Relaxed structures: Pnma MoO3(100) on R-3m Ba3As2O8(01-12)

6 cells of MoO3(100) on 2 of Ba3As2O8(01-12), with [001] along [01-1-1]; the film is strained by +4.0% and +0.1% in the plane and −2.6% along its normal. The learned potential PET-MAD placed the film on the substrate, for up to three pairs of terminations. DFT then relaxed up to 6 Å on each side of the interface, with the rest of the substrate held and the rest of the film rigid, and the same atoms of each slab alone.

The interface (16 As, 24 Ba, 36 Mo and 172 O atoms), relaxed in r2SCAN+rVV10:
248
Lattice="0 7.8091 0 -11.5038 0 0 0 0 51.84" pbc="T T F"
O -5.755 6.041 6.711
O -0.003 6.041 6.711
Ba -8.63 5.348 7.23
Ba -2.878 5.348 7.23
O -5.761 1.013 7.493
O -0.009 1.013 7.493
As -5.756 7.21 7.929
As -0.004 7.21 7.929
O -10.057 3.78 8.793
O -7.2 3.78 8.794
O -4.305 3.78 8.793
O -1.448 3.78 8.794
O -10.097 6.942 8.906
O -7.161 6.939 8.911
O -4.345 6.942 8.906
O -1.409 6.939 8.911
Ba -8.626 1.481 8.951
Ba -2.874 1.481 8.951
As -5.752 3.589 9.662
As 0 3.589 9.662
O -11.502 2.083 10.437
O -5.75 2.083 10.437
Ba -8.627 5.319 10.777
Ba -2.875 5.319 10.777
O -5.754 4.791 10.88
O -0.002 4.791 10.88
O -8.628 0.257 11.326
O -2.876 0.257 11.326
Ba -5.751 7.519 11.459
Ba 0.001 7.519 11.459
O -8.627 2.972 11.817
O -2.875 2.972 11.817
As -8.628 1.452 12.538
As -2.876 1.452 12.538
O -10.016 5.877 13.243
O -7.24 5.877 13.243
O -4.264 5.877 13.243
O -1.488 5.877 13.243
Ba -5.752 3.573 13.376
Ba 0 3.573 13.376
O -10.016 1.268 13.51
O -7.24 1.268 13.51
O -4.264 1.268 13.51
O -1.488 1.268 13.51
As -8.628 5.693 14.215
As -2.876 5.693 14.215
O -8.628 4.159 14.935
O -2.876 4.159 14.935
Ba -5.752 7.438 15.229
Ba 0 7.438 15.229
O -8.628 6.899 15.419
O -2.876 6.899 15.419
O -5.752 2.364 15.842
O 0 2.364 15.842
Ba -8.628 1.825 16.032
Ba -2.876 1.825 16.032
O -5.752 5.104 16.326
O 0 5.104 16.326
As -5.752 3.571 17.046
As 0 3.571 17.046
O -10.116 0.186 17.751
O -7.14 0.186 17.751
O -4.364 0.186 17.751
O -1.388 0.186 17.751
Ba -8.628 5.691 17.885
Ba -2.876 5.691 17.885
O -10.116 3.387 18.018
O -7.14 3.387 18.018
O -4.364 3.387 18.018
O -1.388 3.387 18.018
As -5.752 0.002 18.723
As 0 0.002 18.723
O -5.752 6.291 19.444
O -0.002 6.266 19.379
Ba -8.655 1.738 19.792
Ba -2.854 1.738 19.786
O -5.75 1.202 19.933
O -0.004 1.162 19.956
O -8.58 4.495 20.363
O -2.932 4.495 20.36
Ba -5.756 3.935 20.502
Ba -0.006 3.977 20.474
O -8.491 7.209 20.879
O -3.027 7.206 20.887
As -8.602 5.679 21.596
As -2.92 5.671 21.599
O -10.029 2.376 22.171
O -1.508 2.373 22.187
Ba -5.74 7.724 22.264
O -10.079 5.533 22.4
O -1.447 5.526 22.408
Ba -0.024 0.022 22.488
O -7.265 2.201 22.507
O -4.281 2.249 22.495
O -7.188 5.43 22.502
O -4.337 5.419 22.5
As -8.779 2.084 23.311
As -2.777 2.095 23.311
O -9.066 0.539 23.895
O -2.552 0.526 23.862
Ba -0.012 3.969 23.999
Ba -5.798 3.878 24.121
O -8.884 3.306 24.476
O -2.646 3.286 24.503
O -0.066 1.661 25.695
O -7.298 1.787 25.843
O -4.332 1.803 25.838
O -7.535 5.763 25.772
O -4.129 5.756 25.771
O -0.074 6.029 25.787
Mo -0.073 1.647 27.378
O -0.076 3.856 27.363
Mo -7.736 5.568 27.425
Mo -3.921 5.569 27.426
Mo -0.077 5.612 27.427
Mo -7.719 1.638 27.456
Mo -3.929 1.64 27.456
O -7.73 3.825 27.597
O -3.929 3.828 27.599
O -7.79 7.71 27.649
O -3.868 7.71 27.646
O -0.079 7.752 27.728
O -9.668 1.923 27.818
O -1.988 1.924 27.816
O -9.664 5.787 27.859
O -5.83 5.81 27.946
O -1.997 5.788 27.857
O -5.825 1.865 28.036
O -0.078 5.855 29.647
O -7.758 1.991 29.691
O -3.896 1.987 29.691
O -0.076 2.02 29.665
O -7.757 5.887 29.702
O -3.903 5.892 29.699
O -9.687 0.058 29.955
O -5.827 0.068 29.992
O -1.973 0.058 29.954
O -9.664 3.967 29.958
O -5.829 3.985 29.977
O -1.992 3.968 29.959
Mo -9.67 2.232 30.162
Mo -1.984 2.232 30.162
Mo -5.827 2.256 30.165
Mo -9.658 6.131 30.163
Mo -2.002 6.132 30.163
Mo -5.831 6.15 30.167
O -9.666 2.048 31.824
O -5.831 2.048 31.824
O -1.996 2.048 31.824
O -9.666 5.953 31.824
O -5.831 5.953 31.824
O -1.996 5.953 31.824
O -7.748 0.093 32.38
O -3.913 0.093 32.38
O -0.079 0.093 32.38
O -7.748 3.998 32.38
O -3.913 3.998 32.38
O -0.079 3.998 32.38
Mo -7.75 0.276 34.044
Mo -3.916 0.276 34.044
Mo -0.081 0.276 34.044
Mo -7.75 4.181 34.044
Mo -3.916 4.181 34.044
Mo -0.081 4.181 34.044
O -7.748 2.011 34.248
O -3.914 2.011 34.248
O -0.079 2.011 34.248
O -7.748 5.916 34.248
O -3.914 5.916 34.248
O -0.079 5.916 34.248
O -9.665 0.015 34.514
O -5.83 0.015 34.514
O -1.996 0.015 34.514
O -9.665 3.92 34.514
O -5.83 3.92 34.514
O -1.996 3.92 34.514
O -7.748 3.864 36.323
O -3.914 3.864 36.323
O -0.079 3.864 36.323
O -7.748 7.768 36.323
O -3.914 7.768 36.323
O -0.079 7.768 36.323
O -9.665 1.868 36.589
O -5.831 1.868 36.589
O -1.996 1.868 36.589
O -9.665 5.772 36.589
O -5.831 5.772 36.589
O -1.996 5.772 36.589
Mo -9.667 3.603 36.791
Mo -5.832 3.603 36.791
Mo -1.998 3.603 36.791
Mo -9.667 7.508 36.791
Mo -5.832 7.508 36.791
Mo -1.998 7.508 36.791
O -9.666 3.786 38.456
O -5.832 3.786 38.456
O -1.997 3.786 38.456
O -9.666 7.69 38.456
O -5.832 7.69 38.456
O -1.997 7.69 38.456
O -7.749 1.831 39.013
O -3.915 1.831 39.013
O -0.08 1.831 39.013
O -7.749 5.735 39.013
O -3.915 5.735 39.013
O -0.08 5.735 39.013
Mo -7.742 1.653 40.675
Mo -3.908 1.653 40.675
Mo -0.073 1.653 40.675
Mo -7.742 5.558 40.675
Mo -3.908 5.558 40.675
Mo -0.073 5.558 40.675
O -7.762 3.826 40.883
O -3.927 3.826 40.883
O -0.093 3.826 40.883
O -7.762 7.731 40.883
O -3.927 7.731 40.883
O -0.093 7.731 40.883
O -9.679 1.904 41.139
O -5.844 1.904 41.139
O -2.01 1.904 41.139
O -9.679 5.808 41.139
O -5.844 5.808 41.139
O -2.01 5.808 41.139
O -7.761 1.95 42.964
O -3.927 1.95 42.964
O -0.092 1.95 42.964
O -7.761 5.854 42.964
O -3.927 5.854 42.964
O -0.092 5.854 42.964
O -9.676 0.039 43.238
O -5.841 0.039 43.238
O -2.007 0.039 43.238
O -9.676 3.944 43.238
O -5.841 3.944 43.238
O -2.007 3.944 43.238
Mo -9.668 2.208 43.44
Mo -5.833 2.208 43.44
Mo -1.999 2.208 43.44
Mo -9.668 6.113 43.44
Mo -5.833 6.113 43.44
Mo -1.999 6.113 43.44
O -9.674 2.017 45.095
O -5.839 2.017 45.095
O -2.004 2.017 45.095
O -9.674 5.922 45.095
O -5.839 5.922 45.095
O -2.004 5.922 45.095

The strained slab of Pnma MoO3(100) alone (36 Mo and 108 O atoms), relaxed in r2SCAN+rVV10:
144
Lattice="0 7.8091 0 -11.5038 0 0 0 0 33.6" pbc="T T F"
O -7.764 1.845 7.139
O -3.929 1.845 7.139
O -0.095 1.845 7.139
O -7.764 5.75 7.139
O -3.929 5.75 7.139
O -0.095 5.75 7.139
Mo -7.765 1.662 8.794
Mo -3.93 1.662 8.794
Mo -0.096 1.662 8.794
Mo -7.765 5.566 8.794
Mo -3.93 5.566 8.794
Mo -0.096 5.566 8.794
O -7.763 3.831 8.994
O -3.928 3.831 8.994
O -0.094 3.831 8.994
O -7.763 7.736 8.994
O -3.928 7.736 8.994
O -0.094 7.736 8.994
O -9.68 1.919 9.261
O -5.846 1.919 9.261
O -2.011 1.919 9.261
O -9.68 5.824 9.261
O -5.846 5.824 9.261
O -2.011 5.824 9.261
O -7.762 1.982 11.079
O -3.927 1.982 11.079
O -0.093 1.982 11.079
O -7.762 5.886 11.079
O -3.927 5.886 11.079
O -0.093 5.886 11.079
O -9.68 0.067 11.341
O -5.845 0.067 11.341
O -2.01 0.067 11.341
O -9.68 3.972 11.341
O -5.845 3.972 11.341
O -2.01 3.972 11.341
Mo -9.679 2.242 11.546
Mo -5.844 2.242 11.546
Mo -2.01 2.242 11.546
Mo -9.679 6.146 11.546
Mo -5.844 6.146 11.546
Mo -2.01 6.146 11.546
O -9.677 2.056 13.206
O -5.842 2.056 13.206
O -2.008 2.056 13.206
O -9.677 5.961 13.206
O -5.842 5.961 13.206
O -2.008 5.961 13.206
O -7.76 0.102 13.762
O -3.925 0.102 13.762
O -0.09 0.102 13.762
O -7.76 4.006 13.762
O -3.925 4.006 13.762
O -0.09 4.006 13.762
Mo -7.762 0.284 15.427
Mo -3.927 0.284 15.427
Mo -0.093 0.284 15.427
Mo -7.762 4.189 15.427
Mo -3.927 4.189 15.427
Mo -0.093 4.189 15.427
O -7.76 2.02 15.631
O -3.925 2.02 15.631
O -0.091 2.02 15.631
O -7.76 5.924 15.631
O -3.925 5.924 15.631
O -0.091 5.924 15.631
O -9.676 0.024 15.896
O -5.842 0.024 15.896
O -2.007 0.024 15.896
O -9.676 3.928 15.896
O -5.842 3.928 15.896
O -2.007 3.928 15.896
O -7.76 3.872 17.705
O -3.925 3.872 17.705
O -0.091 3.872 17.705
O -7.76 7.777 17.705
O -3.925 7.777 17.705
O -0.091 7.777 17.705
O -9.677 1.876 17.971
O -5.842 1.876 17.971
O -2.008 1.876 17.971
O -9.677 5.78 17.971
O -5.842 5.78 17.971
O -2.008 5.78 17.971
Mo -9.678 3.611 18.174
Mo -5.844 3.611 18.174
Mo -2.009 3.611 18.174
Mo -9.678 7.516 18.174
Mo -5.844 7.516 18.174
Mo -2.009 7.516 18.174
O -9.678 3.794 19.838
O -5.843 3.794 19.838
O -2.009 3.794 19.838
O -9.678 7.698 19.838
O -5.843 7.698 19.838
O -2.009 7.698 19.838
O -7.761 1.839 20.395
O -3.926 1.839 20.395
O -0.091 1.839 20.395
O -7.761 5.744 20.395
O -3.926 5.744 20.395
O -0.091 5.744 20.395
Mo -7.754 1.661 22.058
Mo -3.919 1.661 22.058
Mo -0.085 1.661 22.058
Mo -7.754 5.566 22.058
Mo -3.919 5.566 22.058
Mo -0.085 5.566 22.058
O -7.774 3.834 22.266
O -3.939 3.834 22.266
O -0.104 3.834 22.266
O -7.774 7.739 22.266
O -3.939 7.739 22.266
O -0.104 7.739 22.266
O -9.691 1.912 22.522
O -5.856 1.912 22.522
O -2.021 1.912 22.522
O -9.691 5.816 22.522
O -5.856 5.816 22.522
O -2.021 5.816 22.522
O -7.773 1.958 24.346
O -3.938 1.958 24.346
O -0.104 1.958 24.346
O -7.773 5.862 24.346
O -3.938 5.862 24.346
O -0.104 5.862 24.346
O -9.687 0.047 24.621
O -5.853 0.047 24.621
O -2.018 0.047 24.621
O -9.687 3.952 24.621
O -5.853 3.952 24.621
O -2.018 3.952 24.621
Mo -9.68 2.216 24.822
Mo -5.845 2.216 24.822
Mo -2.01 2.216 24.822
Mo -9.68 6.121 24.822
Mo -5.845 6.121 24.822
Mo -2.01 6.121 24.822
O -9.685 2.026 26.477
O -5.85 2.026 26.477
O -2.016 2.026 26.477
O -9.685 5.93 26.477
O -5.85 5.93 26.477
O -2.016 5.93 26.477
